Relaxed structures from a DFT study of Be on Cu's site at the top of the slip by 1/6[11-2] on (111) in Cu (Fm-3m)

They can include metastable forms and reference structures, such as a clean host or a free molecule. Learned potentials proposed many of the starting structures, and made any amorphous part.

A guest at one site (BeCu131), relaxed in r2SCAN with the slip held:
132
Lattice="7.5852 -4.3793 0 0 8.7586 0 -0.5942 -0.343 22.775" pbc="T T T"
Cu 6.321 -3.65 1
Cu 2.528 -1.46 1
Cu 5.056 -1.46 1
Cu 1.264 0.73 1.001
Cu 3.793 0.73 1.001
Cu 6.32 0.73 1
Cu 0 2.92 1
Cu 2.529 2.92 1.001
Cu 5.057 2.92 1.001
Cu 1.264 5.109 1
Cu 3.792 5.108 1
Cu 0 7.299 1
Cu 5.056 -2.921 3.065
Cu 1.265 -0.729 3.068
Cu 3.792 -0.73 3.069
Cu 6.319 -0.73 3.067
Cu 0.001 1.46 3.068
Cu 2.529 1.46 3.068
Cu 5.057 1.46 3.07
Cu 1.264 3.649 3.069
Cu 3.793 3.649 3.07
Cu 6.322 3.65 3.069
Cu -0.001 5.839 3.065
Cu 2.528 5.838 3.067
Cu 3.792 -2.193 5.131
Cu 6.32 -2.191 5.13
Cu 0.005 0.003 5.139
Cu 2.528 0.002 5.138
Cu 5.053 0.002 5.139
Cu 1.266 2.189 5.138
Cu 3.793 2.19 5.14
Cu 6.322 2.191 5.137
Cu -0.003 4.381 5.131
Cu 2.528 4.375 5.139
Cu 5.059 4.379 5.137
Cu 1.262 6.568 5.13
Cu 6.329 -3.647 7.204
Cu 2.527 -1.467 7.189
Cu 5.054 -1.463 7.193
Cu 1.281 0.739 7.224
Cu 3.778 0.739 7.22
Cu 6.314 0.734 7.204
Cu -0.007 2.922 7.189
Cu 2.529 2.902 7.22
Cu 5.061 2.922 7.206
Cu 1.261 5.108 7.193
Cu 3.793 5.101 7.204
Cu 0.006 7.305 7.204
Cu 3.783 -0.72 9.238
Be 2.525 1.458 9.219
Cu 1.268 3.636 9.238
Cu 5.062 -2.927 9.261
Cu 1.299 -0.693 9.268
Cu 6.318 -0.729 9.259
Cu 0.049 1.471 9.268
Cu 5.008 1.455 9.274
Cu 3.764 3.61 9.274
Cu 6.326 3.653 9.268
Cu -0.004 5.847 9.261
Cu 2.528 5.836 9.259
Cu 3.187 0.412 11.302
Cu 1.951 2.554 11.302
Cu 4.457 -1.794 11.367
Cu 6.988 -1.806 11.378
Cu 0.661 0.382 11.388
Cu 5.73 0.386 11.38
Cu 4.474 2.583 11.395
Cu 6.991 2.573 11.386
Cu 0.675 4.757 11.367
Cu 3.199 4.77 11.38
Cu 5.724 4.768 11.386
Cu 1.93 6.954 11.378
Cu 6.991 -3.263 13.449
Cu 3.197 -1.063 13.426
Cu 5.727 -1.075 13.441
Cu 1.94 1.12 13.423
Cu 4.459 1.112 13.433
Cu 6.993 1.112 13.444
Cu 0.678 3.3 13.426
Cu 3.193 3.305 13.433
Cu 1.932 5.498 13.441
Cu 4.46 5.5 13.444
Cu 0.67 7.686 13.449
Cu 5.727 3.306 13.453
Cu 5.727 -2.533 15.51
Cu 1.936 -0.34 15.502
Cu 4.462 -0.344 15.502
Cu 6.993 -0.347 15.504
Cu 0.673 1.846 15.502
Cu 3.199 1.847 15.501
Cu 5.726 1.844 15.507
Cu 1.933 4.036 15.502
Cu 4.46 4.037 15.507
Cu 6.991 4.036 15.513
Cu 0.669 6.226 15.51
Cu 3.197 6.23 15.504
Cu 4.462 -1.802 17.573
Cu 6.992 -1.804 17.573
Cu 0.671 0.387 17.573
Cu 3.199 0.387 17.571
Cu 5.727 0.385 17.572
Cu 1.935 2.577 17.571
Cu 4.462 2.576 17.572
Cu 6.99 2.576 17.575
Cu 0.67 4.765 17.573
Cu 3.197 4.767 17.572
Cu 5.726 4.766 17.575
Cu 1.934 6.957 17.573
Cu 6.991 -3.263 19.641
Cu 3.198 -1.073 19.64
Cu 5.727 -1.073 19.64
Cu 1.935 1.117 19.64
Cu 4.463 1.117 19.639
Cu 6.991 1.116 19.64
Cu 0.67 3.306 19.64
Cu 3.199 3.307 19.639
Cu 5.726 3.306 19.642
Cu 1.934 5.496 19.64
Cu 4.462 5.496 19.64
Cu 0.67 7.686 19.641
Cu 5.727 -2.533 21.708
Cu 1.934 -0.343 21.708
Cu 4.462 -0.343 21.707
Cu 6.991 -0.343 21.708
Cu 0.67 1.846 21.708
Cu 3.198 1.847 21.708
Cu 5.727 1.847 21.708
Cu 1.934 4.036 21.707
Cu 4.462 4.036 21.708
Cu 6.991 4.036 21.708
Cu 0.67 6.226 21.708
Cu 3.198 6.226 21.708

A guest at one site (BeCu131), relaxed in r2SCAN with the slip held:
132
Lattice="7.5852 -4.3793 0 0 8.7586 0 -0.5942 -0.343 22.775" pbc="T T T"
Cu 6.321 -3.649 1.003
Cu 2.528 -1.46 1.003
Cu 5.056 -1.459 1.002
Cu 1.264 0.73 1.002
Cu 3.792 0.73 1.002
Cu 6.321 0.73 1
Cu 0 2.919 1.003
Cu 2.528 2.919 1.002
Cu 5.058 2.92 1.002
Cu 1.264 5.108 1.002
Cu 3.793 5.109 1
Cu 0 7.299 1.003
Cu 5.056 -2.919 3.067
Cu 1.264 -0.728 3.072
Cu 3.788 -0.727 3.073
Cu 6.32 -0.729 3.067
Cu 0.002 1.459 3.072
Cu 2.527 1.459 3.072
Cu 5.058 1.46 3.067
Cu 1.264 3.645 3.073
Cu 3.794 3.65 3.067
Cu 6.325 3.652 3.072
Cu 0 5.838 3.067
Cu 2.528 5.838 3.067
Cu 3.789 -2.187 5.134
Cu 6.318 -2.188 5.129
Cu 5.052 0.002 5.134
Cu 3.796 2.191 5.129
Cu 6.325 2.193 5.134
Cu 0 4.374 5.134
Cu 2.528 4.374 5.134
Cu 5.061 4.381 5.134
Cu 1.264 6.565 5.129
Cu 0.017 0.01 5.159
Cu 2.511 0.01 5.159
Cu 1.264 2.17 5.159
Cu 6.353 -3.65 7.193
Cu 5.056 -1.46 7.192
Cu 2.512 -1.432 7.192
Be 1.265 0.73 7.194
Cu 3.76 0.73 7.192
Cu 6.321 0.73 7.192
Cu 0.016 2.892 7.192
Cu 2.512 2.892 7.192
Cu 5.057 2.92 7.193
Cu 1.264 5.109 7.192
Cu 3.793 5.109 7.192
Cu 0.016 7.327 7.193
Cu 1.264 -0.711 9.226
Cu 2.51 1.449 9.227
Cu 0.016 1.45 9.226
Cu 5.062 -2.921 9.253
Cu 3.795 -0.732 9.257
Cu 6.325 -0.731 9.251
Cu 5.052 1.458 9.253
Cu 3.789 3.646 9.253
Cu 6.319 3.648 9.259
Cu 1.264 3.653 9.257
Cu 0.002 5.844 9.253
Cu 2.529 5.843 9.251
Cu 4.463 -1.803 11.375
Cu 6.994 -1.807 11.366
Cu 0.67 0.387 11.368
Cu 3.197 0.39 11.37
Cu 5.727 0.386 11.374
Cu 1.937 2.574 11.37
Cu 4.463 2.576 11.376
Cu 6.99 2.576 11.377
Cu 0.67 4.767 11.375
Cu 3.198 4.767 11.374
Cu 5.726 4.766 11.377
Cu 1.932 6.96 11.366
Cu 6.992 -3.263 13.44
Cu 3.198 -1.073 13.439
Cu 5.728 -1.074 13.44
Cu 1.934 1.117 13.441
Cu 4.462 1.116 13.441
Cu 6.991 1.116 13.443
Cu 0.67 3.306 13.439
Cu 3.197 3.306 13.441
Cu 5.727 3.306 13.443
Cu 1.934 5.497 13.44
Cu 4.462 5.496 13.443
Cu 0.67 7.686 13.44
Cu 5.727 -2.533 15.508
Cu 1.934 -0.343 15.507
Cu 4.463 -0.343 15.507
Cu 6.991 -0.344 15.507
Cu 0.67 1.847 15.507
Cu 3.199 1.847 15.508
Cu 5.727 1.847 15.508
Cu 1.934 4.036 15.507
Cu 4.463 4.036 15.508
Cu 6.991 4.036 15.508
Cu 0.67 6.226 15.508
Cu 3.198 6.226 15.507
Cu 4.463 -1.803 17.575
Cu 6.991 -1.803 17.575
Cu 0.67 0.387 17.575
Cu 3.199 0.387 17.574
Cu 5.727 0.387 17.574
Cu 1.934 2.577 17.574
Cu 4.463 2.576 17.575
Cu 6.991 2.576 17.575
Cu 0.67 4.766 17.575
Cu 3.198 4.766 17.574
Cu 5.727 4.766 17.575
Cu 1.934 6.956 17.575
Cu 6.991 -3.263 19.642
Cu 3.198 -1.073 19.642
Cu 5.727 -1.073 19.642
Cu 1.934 1.117 19.642
Cu 4.463 1.117 19.642
Cu 6.991 1.117 19.642
Cu 0.67 3.306 19.642
Cu 3.198 3.306 19.642
Cu 5.727 3.306 19.642
Cu 1.934 5.496 19.642
Cu 4.463 5.496 19.642
Cu 0.67 7.686 19.642
Cu 5.727 -2.533 21.71
Cu 1.934 -0.343 21.71
Cu 4.462 -0.343 21.709
Cu 6.991 -0.343 21.709
Cu 0.67 1.847 21.71
Cu 3.199 1.847 21.71
Cu 5.727 1.847 21.709
Cu 1.934 4.036 21.709
Cu 4.463 4.036 21.709
Cu 6.991 4.036 21.71
Cu 0.67 6.226 21.71
Cu 3.198 6.226 21.709

A guest at one site (BeCu131), relaxed in r2SCAN with the slip held:
132
Lattice="7.5852 -4.3793 0 0 8.7586 0 -0.5942 -0.343 22.775" pbc="T T T"
Cu 6.322 -3.65 1.006
Cu 2.524 -1.457 1.007
Cu 5.056 -1.459 1.002
Cu 1.263 0.729 1.006
Cu 3.794 0.731 1.001
Cu 6.321 0.729 1.002
Cu 0 2.915 1.007
Cu 2.529 2.92 1.001
Cu 5.061 2.922 1.007
Cu 1.264 5.108 1.002
Cu 3.792 5.11 1.002
Cu 0 7.301 1.006
Cu 5.054 -2.918 3.063
Cu 1.247 -0.72 3.093
Cu 3.788 -0.728 3.069
Cu 6.321 -0.735 3.069
Cu 0 1.44 3.093
Cu 2.531 1.462 3.063
Cu 5.061 1.463 3.068
Cu 1.264 3.644 3.069
Cu 3.797 3.651 3.068
Cu 6.338 3.659 3.093
Cu 0 5.835 3.063
Cu 2.524 5.842 3.069
Cu 3.793 -2.19 5.127
Cu 6.337 -2.217 5.128
Be 0 0 5.128
Cu 2.496 0 5.128
Cu 5.057 0 5.128
Cu 1.248 2.162 5.128
Cu 3.793 2.19 5.128
Cu 6.337 2.218 5.127
Cu 0 4.379 5.127
Cu 2.529 4.379 5.128
Cu 5.089 4.379 5.127
Cu 1.248 6.597 5.128
Cu 6.338 -3.659 7.161
Cu 2.532 -1.462 7.191
Cu 5.061 -1.462 7.186
Cu 1.247 0.72 7.162
Cu 3.788 0.728 7.186
Cu 6.321 0.735 7.186
Cu 0 2.923 7.191
Cu 2.524 2.916 7.186
Cu 5.054 2.918 7.191
Cu 1.264 5.114 7.186
Cu 3.797 5.107 7.186
Cu 0 7.318 7.161
Cu 5.061 -2.922 9.248
Cu 1.263 -0.729 9.249
Cu 0 1.458 9.249
Cu 2.524 1.457 9.249
Cu 6.323 3.651 9.249
Cu 0 5.844 9.248
Cu 3.793 -0.73 9.254
Cu 6.321 -0.728 9.254
Cu 5.056 1.459 9.254
Cu 3.792 3.649 9.254
Cu 1.264 3.65 9.254
Cu 2.53 5.838 9.254
Cu 4.463 -1.804 11.374
Cu 6.991 -1.803 11.374
Cu 0.67 0.387 11.375
Cu 3.198 0.387 11.375
Cu 5.727 0.387 11.376
Cu 1.934 2.576 11.375
Cu 4.462 2.576 11.377
Cu 6.991 2.577 11.374
Cu 0.67 4.767 11.374
Cu 3.198 4.766 11.376
Cu 5.727 4.766 11.374
Cu 1.934 6.956 11.374
Cu 6.991 -3.263 13.443
Cu 3.198 -1.073 13.443
Cu 5.727 -1.073 13.443
Cu 1.934 1.117 13.443
Cu 4.462 1.117 13.444
Cu 6.991 1.117 13.443
Cu 0.67 3.306 13.443
Cu 3.198 3.306 13.444
Cu 5.727 3.307 13.444
Cu 1.934 5.496 13.443
Cu 4.463 5.496 13.443
Cu 0.67 7.686 13.443
Cu 5.727 -2.533 15.51
Cu 1.934 -0.343 15.509
Cu 4.462 -0.343 15.509
Cu 6.991 -0.343 15.51
Cu 0.67 1.847 15.509
Cu 3.198 1.847 15.51
Cu 5.727 1.846 15.51
Cu 1.934 4.036 15.509
Cu 4.462 4.036 15.51
Cu 6.991 4.036 15.51
Cu 0.67 6.226 15.51
Cu 3.198 6.226 15.51
Cu 4.463 -1.803 17.577
Cu 6.991 -1.803 17.576
Cu 0.67 0.387 17.577
Cu 3.198 0.387 17.577
Cu 5.727 0.387 17.577
Cu 1.934 2.576 17.577
Cu 4.463 2.577 17.577
Cu 6.991 2.577 17.577
Cu 0.67 4.766 17.577
Cu 3.198 4.766 17.577
Cu 5.727 4.766 17.577
Cu 1.934 6.956 17.576
Cu 6.991 -3.263 19.644
Cu 3.198 -1.073 19.644
Cu 5.727 -1.073 19.644
Cu 1.934 1.117 19.644
Cu 4.463 1.117 19.644
Cu 6.991 1.117 19.644
Cu 0.67 3.306 19.644
Cu 3.199 3.306 19.644
Cu 5.727 3.306 19.644
Cu 1.934 5.496 19.644
Cu 4.462 5.496 19.644
Cu 0.67 7.686 19.644
Cu 5.727 -2.533 21.712
Cu 1.934 -0.343 21.712
Cu 4.463 -0.343 21.71
Cu 6.991 -0.344 21.711
Cu 0.67 1.846 21.712
Cu 3.199 1.847 21.712
Cu 5.727 1.847 21.712
Cu 1.934 4.036 21.71
Cu 4.463 4.037 21.712
Cu 6.991 4.036 21.711
Cu 0.67 6.226 21.712
Cu 3.198 6.227 21.711

A guest at one site (BeCu131), relaxed in r2SCAN with the slip held:
132
Lattice="7.5852 -4.3793 0 0 8.7586 0 -0.5942 -0.343 22.775" pbc="T T T"
Cu 6.353 -3.649 0.997
Cu 5.057 -1.46 0.997
Cu 2.512 -1.432 0.997
Be 1.264 0.73 0.997
Cu 3.76 0.73 0.997
Cu 6.321 0.73 0.997
Cu 0.016 2.892 0.997
Cu 2.512 2.892 0.997
Cu 5.057 2.92 0.997
Cu 1.264 5.109 0.997
Cu 3.793 5.109 0.997
Cu 0.016 7.327 0.997
Cu 1.264 -0.71 3.032
Cu 0.017 1.45 3.032
Cu 2.511 1.45 3.032
Cu 5.061 -2.922 3.056
Cu 3.796 -0.732 3.061
Cu 6.325 -0.733 3.056
Cu 5.052 1.458 3.056
Cu 3.789 3.646 3.056
Cu 6.318 3.648 3.061
Cu 1.264 3.653 3.061
Cu 0 5.844 3.056
Cu 2.528 5.844 3.056
Cu 3.794 -2.19 5.123
Cu 6.325 -2.192 5.117
Cu 0.002 0.001 5.118
Cu 2.527 0.001 5.118
Cu 5.058 -0.001 5.123
Cu 1.264 2.188 5.118
Cu 3.788 2.187 5.118
Cu 6.32 2.189 5.123
Cu 0 4.381 5.123
Cu 2.528 4.38 5.123
Cu 5.056 4.379 5.123
Cu 1.264 6.574 5.117
Cu 6.321 -3.65 7.187
Cu 2.528 -1.459 7.186
Cu 5.058 -1.46 7.187
Cu 1.264 0.73 7.187
Cu 3.792 0.73 7.187
Cu 6.321 0.73 7.189
Cu 0 2.919 7.186
Cu 2.528 2.919 7.187
Cu 5.056 2.919 7.187
Cu 1.264 5.11 7.187
Cu 3.793 5.109 7.189
Cu 0 7.299 7.187
Cu 5.057 -2.92 9.255
Cu 1.264 -0.73 9.255
Cu 3.793 -0.73 9.255
Cu 6.321 -0.73 9.255
Cu 0 1.46 9.255
Cu 2.529 1.46 9.255
Cu 5.056 1.46 9.255
Cu 1.264 3.649 9.255
Cu 3.792 3.649 9.255
Cu 6.321 3.649 9.256
Cu 0 5.84 9.255
Cu 2.528 5.839 9.255
Cu 4.462 -1.803 11.379
Cu 6.991 -1.803 11.379
Cu 0.67 0.387 11.379
Cu 3.199 0.387 11.379
Cu 5.727 0.387 11.379
Cu 1.935 2.577 11.379
Cu 4.463 2.577 11.379
Cu 6.991 2.576 11.379
Cu 0.67 4.766 11.379
Cu 3.198 4.766 11.379
Cu 5.727 4.766 11.379
Cu 1.934 6.956 11.379
Cu 6.991 -3.263 13.447
Cu 3.198 -1.073 13.447
Cu 5.727 -1.073 13.447
Cu 1.934 1.117 13.447
Cu 4.463 1.117 13.447
Cu 6.991 1.117 13.447
Cu 0.67 3.306 13.447
Cu 3.198 3.306 13.447
Cu 5.727 3.306 13.447
Cu 1.934 5.496 13.447
Cu 4.463 5.496 13.447
Cu 0.67 7.686 13.447
Cu 5.727 -2.533 15.514
Cu 1.934 -0.343 15.514
Cu 4.462 -0.343 15.514
Cu 6.991 -0.344 15.514
Cu 0.67 1.847 15.514
Cu 3.199 1.847 15.514
Cu 5.727 1.847 15.514
Cu 1.934 4.036 15.514
Cu 4.463 4.036 15.514
Cu 6.991 4.036 15.514
Cu 0.67 6.226 15.514
Cu 3.198 6.226 15.514
Cu 4.462 -1.802 17.581
Cu 6.991 -1.803 17.581
Cu 0.67 0.387 17.58
Cu 3.198 0.387 17.581
Cu 5.727 0.387 17.579
Cu 1.934 2.576 17.581
Cu 4.464 2.577 17.581
Cu 6.991 2.577 17.581
Cu 0.67 4.765 17.581
Cu 3.198 4.766 17.579
Cu 5.727 4.766 17.581
Cu 1.934 6.956 17.581
Cu 5.726 -1.072 19.646
Cu 4.464 1.117 19.646
Cu 6.991 1.116 19.646
Cu 3.199 3.307 19.646
Cu 1.934 5.495 19.646
Cu 4.462 5.497 19.646
Cu 6.992 -3.264 19.651
Cu 3.194 -1.071 19.651
Cu 1.933 1.116 19.651
Cu 0.67 3.302 19.651
Cu 5.731 3.309 19.651
Cu 0.67 7.687 19.651
Cu 5.724 -2.531 21.708
Cu 1.917 -0.333 21.737
Cu 4.458 -0.341 21.713
Cu 6.991 -0.348 21.713
Cu 0.67 1.827 21.737
Cu 3.202 1.848 21.707
Cu 5.731 1.85 21.713
Cu 1.934 4.031 21.713
Cu 4.467 4.038 21.713
Cu 7.008 4.046 21.737
Cu 0.67 6.222 21.708
Cu 3.194 6.229 21.713

A guest at one site (BeCu131), relaxed in r2SCAN with the slip held:
132
Lattice="7.5852 -4.3793 0 0 8.7586 0 -0.5942 -0.343 22.775" pbc="T T T"
Cu 6.317 -3.652 0.991
Cu 2.529 -1.455 0.991
Cu 5.056 -1.455 0.991
Cu 1.261 0.728 0.996
Cu 3.793 0.75 0.966
Cu 6.324 0.728 0.996
Cu 0.005 2.917 0.991
Cu 2.545 2.91 0.966
Cu 5.04 2.91 0.966
Cu 1.268 5.106 0.991
Cu 3.793 5.113 0.996
Cu -0.005 7.297 0.991
Cu 5.057 -2.918 3.058
Cu 1.263 -0.73 3.058
Cu 3.793 -0.725 3.052
Cu 6.322 -0.731 3.058
Cu -0.001 1.459 3.058
Cu 2.53 1.461 3.053
Cu 5.055 1.461 3.053
Cu 1.268 3.647 3.052
Cu 3.793 3.648 3.053
Cu 6.317 3.647 3.053
Cu 0.001 5.838 3.058
Cu 2.528 5.84 3.058
Cu 3.792 -2.189 5.122
Cu 6.321 -2.19 5.124
Cu -0.001 -0.001 5.122
Cu 2.528 0 5.122
Cu 5.057 0 5.122
Cu 1.265 2.189 5.122
Cu 3.793 2.19 5.123
Cu 6.321 2.189 5.122
Cu 0.001 4.379 5.122
Cu 2.529 4.379 5.122
Cu 5.056 4.379 5.122
Cu 1.264 6.569 5.124
Cu 6.321 -3.65 7.189
Cu 2.528 -1.459 7.189
Cu 5.057 -1.459 7.189
Cu 1.264 0.73 7.189
Cu 3.793 0.73 7.189
Cu 6.321 0.73 7.189
Cu 0 2.919 7.189
Cu 2.528 2.92 7.189
Cu 5.057 2.92 7.189
Cu 1.264 5.109 7.189
Cu 3.793 5.109 7.189
Cu 0 7.299 7.189
Cu 5.057 -2.92 9.257
Cu 1.264 -0.73 9.257
Cu 3.793 -0.73 9.258
Cu 6.321 -0.73 9.257
Cu 0 1.46 9.257
Cu 2.528 1.46 9.257
Cu 5.057 1.46 9.257
Cu 1.264 3.649 9.258
Cu 3.793 3.649 9.257
Cu 6.321 3.649 9.258
Cu 0 5.839 9.257
Cu 2.528 5.839 9.257
Cu 4.463 -1.803 11.381
Cu 6.991 -1.803 11.381
Cu 0.67 0.387 11.381
Cu 3.198 0.387 11.381
Cu 5.727 0.387 11.38
Cu 1.934 2.576 11.381
Cu 4.463 2.576 11.381
Cu 6.991 2.576 11.381
Cu 0.67 4.766 11.381
Cu 3.198 4.766 11.38
Cu 5.727 4.766 11.381
Cu 1.934 6.956 11.381
Cu 6.991 -3.263 13.449
Cu 3.198 -1.073 13.449
Cu 5.727 -1.073 13.449
Cu 1.934 1.117 13.449
Cu 4.463 1.117 13.449
Cu 6.991 1.117 13.449
Cu 0.67 3.306 13.449
Cu 3.198 3.306 13.449
Cu 5.727 3.307 13.449
Cu 1.934 5.496 13.449
Cu 4.463 5.496 13.449
Cu 0.67 7.686 13.449
Cu 5.727 -2.533 15.514
Cu 1.935 -0.343 15.516
Cu 4.462 -0.343 15.516
Cu 6.99 -0.342 15.516
Cu 0.67 1.847 15.516
Cu 3.198 1.847 15.515
Cu 5.726 1.847 15.516
Cu 1.934 4.036 15.516
Cu 4.463 4.036 15.516
Cu 6.992 4.037 15.516
Cu 0.67 6.226 15.514
Cu 3.198 6.225 15.516
Cu 4.463 -1.804 17.581
Cu 6.99 -1.802 17.58
Cu 0.674 0.389 17.586
Cu 3.198 0.389 17.585
Cu 5.723 0.389 17.586
Cu 1.936 2.576 17.585
Cu 4.461 2.575 17.585
Cu 6.992 2.577 17.58
Cu 0.669 4.767 17.581
Cu 3.198 4.761 17.586
Cu 5.728 4.767 17.58
Cu 1.934 6.955 17.58
Cu 6.996 -3.261 19.647
Cu 3.198 -1.077 19.642
Cu 5.723 -1.07 19.648
Cu 6.986 1.119 19.647
Cu 0.667 3.308 19.642
Cu 5.73 3.308 19.642
Cu 1.935 5.491 19.648
Cu 4.462 5.491 19.647
Cu 0.674 7.689 19.647
Cu 1.951 1.127 19.672
Cu 4.445 1.127 19.672
Cu 3.198 3.287 19.672
Cu 5.727 -2.533 21.707
Cu 1.95 -0.315 21.707
Cu 4.447 -0.315 21.707
Cu 6.991 -0.343 21.707
Cu 0.702 1.847 21.707
Be 3.198 1.847 21.707
Cu 5.695 1.847 21.707
Cu 1.95 4.009 21.707
Cu 4.447 4.008 21.707
Cu 6.991 4.036 21.707
Cu 0.67 6.226 21.707
Cu 3.198 6.226 21.707
